Relaxed structures from a DFT study of interstitial H near the interface of HfO2/SiO2 on Si(110)

They can include metastable forms and reference structures, such as a clean host or a free molecule. Learned potentials proposed many of the starting structures, and made any amorphous part.

A periodic cell (H5Hf34O130Si122, net moment 1 μB), relaxed in r2SCAN:
291
Lattice="10.8885 0 0 0 11.549 0 -0.6497 0.8591 35.8661" pbc="T T T"
Si 2.393 5.849 0.162
Si 6.698 7.969 0.247
Si 2.537 9.862 0.243
Si 6.75 3.956 0.331
Si 8.01 5.994 0.258
Si 1.173 7.906 0.311
Si 7.895 10.029 0.328
Si 1.221 0.224 0.549
Si 6.488 0.369 0.512
Si 8.091 2.044 0.505
Si 2.577 2.131 0.456
Si 1.097 3.937 0.524
Si 3.918 5.959 2.073
Si 5.297 7.904 2.175
Si 3.878 9.797 2.218
Si 5.347 4.065 2.261
Si 9.325 5.974 2.259
Si 10.715 7.91 2.275
Si 9.318 9.846 2.26
Si 5.173 0.202 2.393
Si 10.754 0.165 2.44
Si 9.425 2.094 2.406
Si 3.924 2.177 2.364
Si 10.685 4.051 2.433
Si 2.582 5.983 4.107
Si 6.631 0.182 4.237
Si 6.652 4.069 4.218
Si 8.001 5.992 4.2
Si 1.18 7.888 4.203
Si 6.609 7.889 4.155
Si 2.559 9.791 4.194
Si 7.986 9.804 4.205
Si 1.237 0.183 4.295
Si 7.977 2.116 4.251
Si 2.535 2.155 4.258
Si 1.197 4.085 4.296
Si 5.272 0.197 6.147
Si 5.278 4.061 6.129
Si 3.905 5.977 6.09
Si 9.351 5.986 6.135
Si 5.272 7.889 6.093
Si 10.734 7.892 6.148
Si 3.926 9.811 6.125
Si 9.351 9.809 6.141
Si 10.715 0.191 6.156
Si 3.925 2.134 6.15
Si 9.359 2.128 6.173
Si 10.716 4.066 6.214
Si 1.218 0.193 8.029
Si 7.982 5.984 8.043
Si 6.601 7.889 8.028
Si 6.624 0.203 8.069
Si 2.567 2.13 8.072
Si 7.993 2.13 8.104
Si 1.202 4.049 8.137
Si 6.63 4.052 8.059
Si 2.572 5.963 8.066
Si 1.221 7.902 8.063
Si 2.578 9.822 8.068
Si 7.968 9.808 8.064
Si 9.405 5.997 9.911
Si 10.689 11.729 9.87
Si 3.886 2.138 10.025
Si 9.396 2.124 10.015
Si 5.304 4.029 10.008
Si 3.91 5.932 10.034
Si -0.145 7.919 9.973
Si 5.242 7.886 9.955
Si 3.904 9.828 10.037
Si 9.342 9.817 9.979
Si 5.264 11.754 9.989
Si -0.169 4.073 10.071
Si 6.848 4.022 11.815
Si 8.084 5.997 11.809
Si 6.695 7.877 11.785
Si 1.113 11.734 11.755
Si 2.358 2.171 11.853
Si 1.237 7.871 11.882
Si 8.027 9.823 11.949
Si 6.664 11.773 11.871
Si 8.107 2.059 11.989
Si 2.539 5.943 11.991
Si 2.515 9.847 11.978
Si 1.02 4.073 12.131
Si 5.362 4.098 13.537
Si 5.143 0.442 13.623
Si 3.818 2.343 13.604
Si 5.375 8.006 13.684
Si -0.132 11.713 13.711
Si 4.06 6.007 13.809
Si 9.278 6.001 13.818
Si -0.075 7.786 13.796
Si 9.488 9.69 13.85
Si 4.092 9.925 13.757
Si 9.222 1.899 14.124
Si 10.441 3.995 14.164
O 1.24 11.851 14.677
H 5.845 0.716 14.88
H 8.283 6.22 14.906
O 6.356 8.33 14.962
O 3.268 2.782 15.134
O 5.618 3.95 15.209
O 0.843 7.809 15.197
O 3.492 5.477 15.3
O 8.755 9.336 15.295
O 8.235 1.478 15.406
O 3.851 9.706 15.386
O 0.26 4.234 15.667
Si 4.091 4.031 15.851
Si 7.271 9.227 15.939
O 6.837 10.786 16.113
Si 1.249 11.539 16.252
O 0.422 10.155 16.405
Si 7.606 0.582 16.63
Si 0.92 8.624 16.583
Si 3.442 9.916 16.913
O 2.692 11.357 16.946
O 0.495 1.16 17.009
Si -0.125 4.508 17.203
O 2.413 8.684 17.211
O 4.036 3.921 17.442
O 9.41 5.397 17.357
O 7.187 8.488 17.358
O 6.523 1.413 17.53
O 8.782 11.649 17.643
O -0.058 8.015 17.688
O 10.413 3.176 18.046
O 1.069 5.257 18.007
O 4.532 9.929 18.111
Si 0.471 1.932 18.405
O 7.051 5.883 18.642
Si 8.642 5.759 18.711
O 1.932 2.315 19.012
Si 6.508 1.802 19.113
O 8.979 7.333 19.175
Hf 6.849 7.936 19.188
Si 10.478 8.005 19.244
O 7.306 3.166 19.344
Hf 3.647 3.718 19.357
Hf 9.117 11.136 19.501
O -0.114 1.014 19.644
Si 1.254 5.551 19.614
O 4.77 7.906 19.668
Si 4.224 9.484 19.664
O 4.999 2.058 19.755
O 2.84 5.587 19.855
O 7.711 9.624 19.888
O 7.254 0.613 19.977
O 0.588 6.991 20.002
O 10.379 9.449 19.972
O 8.998 4.987 20.092
O 2.727 9.803 20.128
O 0.581 4.371 20.485
O 5.022 4.778 20.506
Hf 6.999 4.551 20.73
O 5.225 10.121 20.761
O 6.701 6.72 21.016
Hf 1.61 1.468 21.075
O 2.993 2.962 21.146
Hf 4.485 6.638 21.419
O 9.033 11.296 21.539
Hf 6.91 10.765 21.615
O 3.176 12.033 21.789
Hf 10.097 4.663 21.929
Hf 4.588 2.109 21.987
O 3.085 7.966 22.019
O 0.722 11.203 21.993
O 6.391 3.06 22.062
O 9.546 7.445 22.092
Hf 2.488 10 22.141
Hf 9.993 9.434 22.234
O 8.075 5.025 22.536
O 7.796 9.211 22.603
O 5.656 12.012 22.631
O 9.446 2.875 22.684
O 1.015 2.167 22.83
O 3.398 5.575 22.801
Hf 7.734 7.126 22.815
O 0.945 8.784 22.948
O 0.519 5.55 23.001
O 5.603 7.405 23.105
Hf 10.138 0.881 23.231
Hf 1.781 6.983 23.457
O 3.755 2.892 23.73
Hf 7.58 2.914 23.75
O 3.783 10.023 23.759
O 8.232 0.978 23.892
O 9.793 10.492 23.896
O 5.978 4.688 24.446
Hf 4.012 4.835 24.538
Hf 4.878 8.495 24.623
O 6.287 10.129 24.626
Hf 4.97 11.681 24.581
Hf 1.905 2.297 24.746
O 6.048 1.881 24.795
O 8.335 6.738 24.756
O 3.329 7.127 24.837
O 0.184 1.149 25.013
O 3.128 0.77 25.26
O 2.076 4.279 25.274
O 0.683 6.814 25.364
Hf 8.277 10.544 25.407
O 7.96 3.525 25.648
Hf 7.15 5.452 26.015
O 5.863 7.088 26.001
O 9.721 9.227 26.009
Hf 9.796 7.346 26.124
O 8.867 12.035 26.488
O 4.511 9.243 26.605
O 5.272 11.812 26.641
Hf 6.446 2.348 26.74
O 3.888 5.419 26.651
Hf 1.744 5.681 26.807
O 1.595 2.049 26.887
O 7.371 9.826 27.068
Hf -0.111 12.069 27.051
O 4.397 2.57 27.179
O 8.576 6.145 27.334
Hf 3.253 0.797 27.413
O 6.228 4.281 27.403
O 1.736 10.841 27.379
Hf 4.459 7.343 27.464
O 0.137 4.666 27.566
O 2.446 7.552 27.61
Hf 5.734 10.207 27.926
O -0.123 7.411 27.987
Hf 1.116 9.044 28.262
Hf 4.393 4.182 28.417
O 6.802 1.662 28.528
O -0.434 1.753 28.491
O 2.453 4.56 28.477
O -0.513 10.45 28.466
Hf 1.033 3.044 28.702
O 5.361 8.503 28.944
Hf 9.769 5.672 28.978
O 4.897 6.06 29.032
O 4.296 11.44 29.019
O 2.631 1.835 29.264
O 8.017 11.298 29.639
O 8.249 4.626 29.732
Si 9.48 10.629 29.816
Si 7.3 1.166 29.97
O 0.188 4.337 30.132
O 1.721 8.975 30.077
O 4.683 3.294 30.306
O 9.155 9.156 30.294
Hf 4.099 1.141 30.594
O 8.34 2.193 30.631
O 9.756 6.742 30.647
Hf 5.351 7.213 30.641
O 6.026 0.917 30.926
O -0.501 11.454 30.864
Si 8.167 3.743 31.076
O 7.224 7.491 31.052
Si 8.778 7.889 31.197
O 3.979 8.396 31.368
Si 2.384 8.478 31.487
O 0.414 2.295 31.62
Si 0.047 3.883 31.701
Si 5.183 4.04 31.709
O 4.812 5.587 31.712
O 6.781 3.898 31.885
O 1.791 7.022 31.882
Si -0.24 0.879 32.111
O 9.387 4.078 32.115
O 3.276 11.759 32.112
H 6.364 10.021 32.544
O 1.103 4.641 32.66
O 9.007 8.35 32.733
O 1.981 9.488 32.673
O 4.412 3.084 32.798
O 9.266 1.104 32.916
Si 2.264 11.011 33.13
O 0.84 11.765 33.097
Si 1.285 6.185 33.159
O -0.183 6.621 33.647
Si 9.581 7.683 34.066
Si 4.341 3.047 34.429
Si 8.955 1.151 34.491
O 2.271 6.405 34.452
O 2.741 10.941 34.691
O 8.127 2.489 34.904
O 2.797 3.058 34.909
O 5.103 4.399 34.93
O 8.415 6.89 34.859
H 5.134 8.801 34.931
O 8.183 11.326 34.895
O 5.023 1.68 34.989
O -0.634 8.834 34.987
O -0.513 1.272 35.215
H -0.501 4.62 35.254

A periodic cell (H5Hf34O130Si122, net moment 1 μB), relaxed in r2SCAN:
291
Lattice="10.8885 0 0 0 11.549 0 -0.6497 0.8591 35.8661" pbc="T T T"
Si 2.377 5.788 0.193
Si 6.672 7.878 0.244
Si 6.748 3.866 0.312
Si 7.992 5.911 0.273
Si 7.872 9.937 0.274
Si 6.464 0.276 0.432
Si 2.544 2.049 0.431
Si 1.136 7.826 0.365
Si 2.508 9.758 0.394
Si 8.086 1.942 0.476
Si 1.076 3.866 0.497
Si 1.205 0.13 0.594
Si 3.906 5.884 2.079
Si 5.333 3.98 2.241
Si 5.299 7.816 2.19
Si 9.284 9.785 2.228
Si 5.167 0.141 2.344
Si 3.893 2.102 2.337
Si 9.295 5.897 2.269
Si 10.668 7.839 2.299
Si 3.9 9.713 2.281
Si 9.381 2.027 2.406
Si 10.663 3.975 2.415
Si 10.714 0.105 2.455
Si 2.564 5.922 4.103
Si 6.62 0.135 4.205
Si 2.522 2.095 4.248
Si 6.63 4.006 4.207
Si 7.983 5.921 4.211
Si 1.167 7.833 4.199
Si 6.612 7.828 4.156
Si 2.545 9.733 4.222
Si 7.967 9.751 4.185
Si 1.227 0.13 4.292
Si 7.959 2.062 4.263
Si 1.183 4.024 4.278
Si 5.269 0.162 6.125
Si 3.922 2.099 6.136
Si 5.271 4.022 6.124
Si 3.902 5.943 6.08
Si 9.353 5.946 6.129
Si 5.27 7.851 6.09
Si 10.728 7.852 6.144
Si 3.928 9.78 6.132
Si 9.35 9.777 6.115
Si 10.714 0.153 6.155
Si 9.363 2.094 6.169
Si 10.719 4.026 6.208
Si 6.638 4.036 8.046
Si 7.988 5.962 8.038
Si 1.228 7.889 8.05
Si 6.613 7.872 8.016
Si 7.975 9.79 8.045
Si 1.228 11.729 8.018
Si 6.635 11.738 8.037
Si 2.572 2.11 8.062
Si 7.997 2.111 8.097
Si 1.216 4.036 8.125
Si 2.578 5.949 8.058
Si 2.582 9.805 8.069
Si 9.423 5.999 9.898
Si 5.257 7.883 9.944
Si 10.704 11.732 9.859
Si 3.905 2.136 10.005
Si 9.413 2.129 10.001
Si 5.318 4.025 9.998
Si 3.925 5.931 10.018
Si -0.128 7.92 9.962
Si 3.922 9.827 10.023
Si 9.361 9.819 9.956
Si 5.28 11.751 9.961
Si -0.152 4.074 10.059
Si 1.138 11.745 11.739
Si 2.385 2.18 11.841
Si 6.869 4.032 11.801
Si 8.104 6.006 11.797
Si 6.715 7.886 11.772
Si 6.685 11.784 11.838
Si 1.26 7.882 11.869
Si 8.044 9.833 11.924
Si 8.127 2.069 11.975
Si 2.558 5.95 11.979
Si 2.537 9.858 11.965
Si 1.044 4.08 12.114
Si 5.387 4.11 13.529
Si 5.173 0.454 13.597
Si 3.844 2.354 13.593
Si 5.391 8.016 13.67
Si 4.114 9.942 13.739
Si -0.113 11.721 13.692
Si 4.079 6.017 13.794
Si 9.3 6.011 13.802
Si -0.057 7.799 13.78
Si 9.503 9.702 13.823
Si 9.244 1.91 14.104
Si 10.465 4.004 14.145
O 1.251 11.849 14.678
H 5.892 0.729 14.846
H 8.312 6.228 14.899
O 6.36 8.337 14.968
O 3.294 2.788 15.133
O 5.643 3.967 15.209
O 0.85 7.829 15.196
O 3.51 5.49 15.294
O 8.766 9.361 15.278
O 8.263 1.489 15.405
O 3.865 9.742 15.376
O 0.276 4.244 15.665
Si 4.112 4.045 15.833
Si 7.285 9.242 15.917
O 6.845 10.797 16.122
Si 1.252 11.548 16.249
O 0.423 10.17 16.431
Si 7.616 0.598 16.612
Si 0.933 8.639 16.578
Si 3.451 9.937 16.897
O 0.496 1.173 17.005
O 2.692 11.373 16.958
Si -0.11 4.52 17.194
O 2.429 8.701 17.204
O 7.211 8.508 17.35
O 4.05 3.941 17.434
O 9.429 5.416 17.363
O 6.533 1.431 17.521
O 8.78 11.665 17.65
O -0.032 8.02 17.696
O 1.084 5.259 18.019
O 10.418 3.195 18.051
O 4.539 9.948 18.106
Si 0.47 1.945 18.394
O 7.062 5.889 18.648
Si 8.656 5.772 18.711
O 1.932 2.327 19.01
Si 6.513 1.813 19.099
O 8.984 7.348 19.177
Hf 6.857 7.95 19.16
Si 10.487 8.018 19.244
Hf 3.641 3.73 19.331
O 7.313 3.172 19.351
Hf 9.12 11.151 19.492
O -0.112 1.032 19.644
Si 1.257 5.563 19.62
Si 4.222 9.498 19.649
O 5.001 2.072 19.745
O 4.774 7.922 19.661
O 2.846 5.607 19.867
O 7.706 9.633 19.899
O 7.251 0.624 19.975
O 0.583 6.997 20.017
O 10.377 9.46 19.979
O 9.005 5.001 20.097
O 2.72 9.805 20.117
O 0.592 4.38 20.498
O 5.022 4.781 20.497
Hf 7 4.565 20.721
O 5.206 10.139 20.763
O 6.69 6.729 21.013
Hf 1.606 1.492 21.061
O 2.991 2.978 21.141
Hf 4.474 6.642 21.384
O 9.031 11.311 21.543
Hf 6.903 10.775 21.598
O 3.171 12.045 21.77
Hf 10.094 4.668 21.926
Hf 4.589 2.114 21.951
O 3.083 7.976 22.02
O 0.719 11.222 21.994
O 6.387 3.07 22.063
O 9.533 7.468 22.091
Hf 2.48 10.014 22.12
Hf 9.982 9.449 22.23
O 8.072 5.035 22.534
O 7.784 9.234 22.622
O 5.652 12.026 22.634
O 9.436 2.878 22.687
O 1.009 2.182 22.83
O 3.388 5.586 22.79
Hf 7.72 7.14 22.799
O 0.938 8.799 22.94
O 0.503 5.571 23.005
O 5.592 7.413 23.098
Hf 10.134 0.889 23.221
Hf 1.776 7 23.444
O 3.754 2.889 23.723
Hf 7.574 2.916 23.744
O 3.772 10.045 23.749
O 8.225 0.979 23.897
O 9.797 10.509 23.903
O 5.969 4.692 24.439
Hf 4.003 4.831 24.507
Hf 4.859 8.508 24.596
O 6.266 10.15 24.643
Hf 4.949 11.697 24.569
Hf 1.893 2.309 24.732
O 8.322 6.737 24.746
O 6.048 1.882 24.822
O 3.315 7.144 24.838
O 0.177 1.17 25.018
O 3.108 0.787 25.269
O 2.068 4.285 25.262
O 0.67 6.824 25.369
Hf 8.261 10.568 25.386
O 7.956 3.532 25.644
Hf 7.136 5.464 25.993
O 5.853 7.104 25.993
O 9.676 9.23 26.001
Hf 9.775 7.352 26.111
O 8.857 12.054 26.482
O 3.885 5.421 26.636
O 4.486 9.255 26.589
O 5.219 11.815 26.645
Hf 6.465 2.348 26.75
Hf 1.729 5.676 26.787
O 1.595 2.071 26.909
Hf -0.128 12.092 27.046
O 7.355 9.88 27.085
O 4.408 2.562 27.228
O 8.552 6.16 27.323
Hf 3.229 0.815 27.409
O 6.239 4.277 27.399
Hf 4.437 7.365 27.437
O 1.734 10.852 27.381
O 0.121 4.686 27.563
O 2.42 7.546 27.594
Hf 5.704 10.23 27.905
O -0.163 7.442 27.991
Hf 1.103 9.046 28.242
Hf 4.394 4.224 28.378
O 6.838 1.587 28.517
O -0.46 1.783 28.48
O 2.446 4.553 28.467
O -0.516 10.468 28.458
Hf 1.008 3.068 28.723
O 5.297 8.536 28.937
Hf 9.74 5.706 28.969
O 4.911 6.088 29.006
O 4.303 11.504 29.066
O 2.594 1.834 29.331
O 8.219 4.648 29.733
O 8.075 11.296 29.754
Si 9.551 10.649 29.852
Si 7.337 1.166 29.98
O 1.754 8.977 30.043
O 0.172 4.411 30.112
O 4.709 3.296 30.27
O 9.297 9.183 30.381
Hf 4.129 1.237 30.576
O 8.345 2.221 30.64
Hf 5.354 7.241 30.616
O 9.718 6.741 30.657
O -0.367 11.486 30.838
O 6.03 0.958 30.924
O 7.217 7.601 30.981
Si 8.16 3.772 31.08
Si 8.783 7.917 31.219
O 3.995 8.421 31.385
O 0.406 2.37 31.535
Si 2.399 8.495 31.461
Si 0.039 3.955 31.679
Si 5.181 4.049 31.695
O 4.809 5.591 31.676
O 6.772 3.899 31.897
O 1.786 7.074 31.905
Si -0.164 0.939 32.07
O 9.381 4.118 32.111
O 3.616 11.747 32.466
O 1.124 4.672 32.628
O 1.996 9.587 32.583
O 4.378 3.042 32.732
O 8.94 8.315 32.775
O 9.354 1.054 32.9
O 1.062 11.959 32.981
H 4.325 11.944 33.116
Si 1.284 6.208 33.173
Si 2.287 10.991 33.267
O -0.202 6.61 33.614
Si 9.559 7.647 34.094
Si 4.322 2.981 34.391
Si 8.989 1.021 34.48
O 2.263 6.41 34.459
O 5.014 1.559 34.836
O 2.708 10.845 34.797
O 8.118 11.232 34.794
O 8.231 2.388 34.921
O 2.785 2.952 34.872
O 5.104 4.308 34.884
O 8.423 6.825 34.886
H 5.106 8.692 34.925
O -0.626 8.799 34.987
O -0.472 0.962 35.186
H -0.51 4.571 35.212

A periodic cell (H5Hf34O130Si122, charge -1), relaxed in r2SCAN:
291
Lattice="10.8885 0 0 0 11.549 0 -0.6497 0.8591 35.8661" pbc="T T T"
Si 2.374 5.822 0.199
Si 8.001 5.998 0.276
Si 1.145 7.878 0.345
Si 6.692 7.974 0.268
Si 2.497 9.831 0.318
Si 7.886 10.04 0.334
Si 6.745 3.96 0.374
Si 6.479 0.381 0.526
Si 8.093 2.045 0.53
Si 2.572 2.116 0.484
Si 1.213 0.21 0.606
Si 1.082 3.912 0.563
Si 3.91 5.95 2.101
Si 5.289 7.898 2.197
Si 5.345 4.061 2.304
Si 9.31 5.967 2.283
Si 10.692 7.9 2.304
Si 3.867 9.786 2.264
Si 9.304 9.845 2.277
Si 5.167 0.194 2.412
Si 9.409 2.092 2.443
Si 3.922 2.171 2.389
Si 10.736 0.166 2.482
Si 10.67 4.044 2.467
Si 2.574 5.979 4.13
Si 7.99 5.985 4.226
Si 1.169 7.883 4.224
Si 6.6 7.882 4.175
Si 2.55 9.785 4.231
Si 7.975 9.799 4.223
Si 1.229 0.177 4.325
Si 6.619 0.175 4.258
Si 2.528 2.149 4.278
Si 7.962 2.11 4.282
Si 1.191 4.08 4.32
Si 6.641 4.064 4.257
Si 3.895 5.973 6.111
Si 5.264 7.884 6.112
Si 5.262 0.191 6.168
Si 10.707 0.186 6.18
Si 3.916 2.128 6.171
Si 9.352 2.122 6.195
Si 5.266 4.057 6.159
Si 10.709 4.06 6.234
Si 9.345 5.981 6.154
Si 10.726 7.887 6.167
Si 3.918 9.805 6.154
Si 9.343 9.803 6.157
Si 6.595 7.884 8.042
Si 1.212 11.736 8.049
Si 6.616 0.199 8.087
Si 2.561 2.124 8.091
Si 7.986 2.125 8.122
Si 6.623 4.047 8.081
Si 2.565 5.959 8.085
Si 7.975 5.979 8.06
Si 1.213 7.898 8.08
Si 2.571 9.817 8.092
Si 7.96 9.804 8.079
Si 1.197 4.044 8.155
Si 9.4 5.992 9.924
Si 10.681 11.724 9.884
Si 3.882 2.133 10.04
Si 9.391 2.12 10.028
Si 5.299 4.024 10.026
Si 3.906 5.927 10.047
Si -0.154 7.916 9.985
Si 5.237 7.882 9.966
Si 9.334 9.813 9.993
Si 5.26 11.749 10.009
Si -0.175 4.069 10.084
Si 3.9 9.823 10.056
Si 6.848 4.018 11.826
Si 8.082 5.994 11.822
Si 6.694 7.873 11.79
Si 1.107 11.729 11.764
Si 2.35 2.166 11.86
Si 1.233 7.865 11.887
Si 6.661 11.769 11.89
Si 8.105 2.054 12
Si 2.534 5.939 12.001
Si 2.508 9.842 11.991
Si 8.024 9.819 11.964
Si 1.016 4.07 12.139
Si 5.356 4.095 13.539
Si 5.134 0.44 13.637
Si 3.811 2.341 13.607
Si 5.375 8.004 13.685
Si -0.132 11.711 13.721
Si 4.058 6.007 13.813
Si 9.277 5.999 13.829
Si -0.073 7.782 13.802
Si 4.089 9.92 13.764
Si 9.491 9.685 13.861
Si 9.222 1.898 14.13
Si 10.441 3.992 14.167
O 1.246 11.85 14.674
H 5.816 0.716 14.904
H 8.282 6.217 14.916
O 6.367 8.329 14.951
O 3.262 2.784 15.132
O 5.614 3.946 15.207
O 0.859 7.808 15.19
O 3.492 5.476 15.302
O 8.764 9.321 15.303
O 8.225 1.48 15.399
O 3.859 9.691 15.389
O 0.27 4.229 15.659
Si 4.089 4.029 15.856
Si 7.275 9.219 15.944
O 6.846 10.782 16.096
Si 1.26 11.538 16.251
O 0.435 10.153 16.395
Si 7.61 0.576 16.629
Si 0.929 8.622 16.581
Si 3.451 9.91 16.919
O 2.706 11.353 16.937
O 0.508 1.162 17.001
Si -0.118 4.506 17.197
O 2.419 8.681 17.213
O 9.413 5.391 17.337
O 4.04 3.915 17.439
O 7.183 8.477 17.353
O 6.522 1.402 17.523
O 8.795 11.646 17.625
O -0.057 8.01 17.671
O 10.422 3.171 18.034
O 1.074 5.263 17.988
O 4.546 9.925 18.106
Si 0.483 1.932 18.402
O 7.057 5.884 18.617
Si 8.646 5.756 18.694
O 1.944 2.313 19.002
Si 6.515 1.798 19.109
O 8.99 7.328 19.159
Hf 6.856 7.931 19.197
Si 10.486 8 19.232
O 7.314 3.164 19.32
Hf 3.662 3.716 19.364
Hf 9.126 11.132 19.492
O -0.103 1.009 19.631
Si 1.266 5.549 19.598
O 5.009 2.055 19.746
O 4.778 7.894 19.653
Si 4.243 9.473 19.662
O 2.85 5.58 19.834
O 7.73 9.624 19.86
O 7.267 0.608 19.964
O 0.605 6.991 19.981
O 10.394 9.445 19.953
O 9.008 4.981 20.069
O 2.749 9.81 20.118
O 0.588 4.369 20.46
O 5.037 4.782 20.494
Hf 7.013 4.547 20.716
O 5.258 10.098 20.75
O 6.727 6.715 20.998
Hf 1.628 1.457 21.072
O 3.006 2.96 21.138
Hf 4.506 6.638 21.432
O 9.047 11.29 21.521
Hf 6.933 10.757 21.616
O 3.197 12.032 21.785
Hf 10.114 4.671 21.915
Hf 4.604 2.12 21.999
O 6.409 3.063 22.037
O 3.1 7.964 21.998
O 0.741 11.195 21.974
O 9.577 7.418 22.079
Hf 2.508 9.996 22.139
Hf 10.016 9.421 22.217
O 8.091 5.02 22.52
O 7.831 9.185 22.557
O 5.68 12.017 22.592
O 9.471 2.879 22.659
O 1.033 2.159 22.817
O 3.421 5.575 22.796
Hf 7.759 7.115 22.814
O 0.965 8.779 22.936
O 0.553 5.532 22.981
O 5.63 7.403 23.083
Hf 10.156 0.882 23.225
Hf 1.799 6.976 23.454
O 3.763 2.9 23.719
Hf 7.599 2.928 23.736
O 3.809 10.019 23.737
O 8.256 0.988 23.877
O 9.803 10.482 23.865
O 6 4.694 24.425
Hf 4.031 4.836 24.55
Hf 4.909 8.499 24.615
O 6.329 10.124 24.552
Hf 5.01 11.683 24.553
O 6.061 1.905 24.733
Hf 1.922 2.294 24.744
O 8.355 6.748 24.749
O 3.351 7.139 24.813
O 0.2 1.135 24.997
O 3.16 0.76 25.225
O 2.081 4.282 25.259
O 0.691 6.814 25.339
Hf 8.313 10.538 25.402
O 7.98 3.528 25.631
Hf 7.163 5.443 26.021
O 5.877 7.077 25.975
O 9.794 9.246 25.998
Hf 9.818 7.361 26.122
O 8.887 12.029 26.485
O 3.89 5.423 26.625
O 4.545 9.245 26.567
O 5.38 11.822 26.568
Hf 6.451 2.335 26.714
Hf 1.757 5.692 26.805
O 1.599 2.046 26.858
O 7.408 9.756 27.001
O 4.406 2.582 27.082
Hf -0.082 12.06 27.058
O 8.59 6.145 27.329
Hf 3.297 0.794 27.376
O 6.227 4.278 27.385
Hf 4.472 7.327 27.443
O 1.735 10.849 27.36
O 0.15 4.655 27.55
O 2.466 7.573 27.586
Hf 5.779 10.187 27.894
O -0.094 7.392 27.966
Hf 1.118 9.05 28.273
Hf 4.396 4.12 28.439
O -0.391 1.739 28.508
O 6.777 1.705 28.522
O 2.467 4.59 28.462
O -0.513 10.446 28.479
Hf 1.067 3.05 28.675
O 5.418 8.478 28.894
O 4.354 11.413 28.853
Hf 9.774 5.644 28.969
O 4.889 6.036 29.004
O 2.732 1.923 29.18
O 7.978 11.289 29.552
O 8.29 4.547 29.71
Si 9.44 10.631 29.803
Si 7.181 1.111 29.962
O 0.219 4.333 30.121
O 1.616 8.849 30.098
O 4.723 3.346 30.309
O 9.104 9.158 30.287
H 2.542 11.209 30.456
Hf 3.904 0.913 30.604
O 9.736 6.733 30.625
Hf 5.349 7.197 30.608
O 8.2 2.122 30.696
O 5.904 12.282 30.849
O 10.305 11.448 30.889
Si 8.145 3.696 31.074
O 7.212 7.481 31.078
Si 8.765 7.881 31.187
O 3.977 8.404 31.272
Si 2.395 8.514 31.491
O 0.442 2.276 31.598
Si 0.06 3.862 31.68
Si 5.185 4.074 31.706
O 4.805 5.627 31.722
O 6.791 3.971 31.904
O 1.814 7.075 31.984
Si -0.213 0.863 32.111
O 9.396 4.021 32.087
O 3.467 11.998 32.511
O 1.094 4.643 32.654
O 9.03 8.329 32.728
O 2.123 9.569 32.67
O 4.419 3.188 32.844
O 9.313 1.131 32.95
O 0.87 11.755 33.093
Si 1.284 6.174 33.191
Si 2.346 11.086 33.196
O -0.189 6.589 33.698
Si 9.576 7.667 34.072
Si 4.326 3.074 34.446
Si 8.973 1.154 34.51
O 2.257 6.356 34.506
O 2.697 10.909 34.795
O 8.151 2.493 34.944
O 2.78 3.055 34.939
O 8.394 6.896 34.871
O 8.176 11.335 34.907
O 5.021 1.715 35.02
O 5.059 4.421 35.017
H 5.129 8.8 34.953
O 10.243 8.815 35.008
O -0.509 1.24 35.264
H -0.517 4.599 35.293
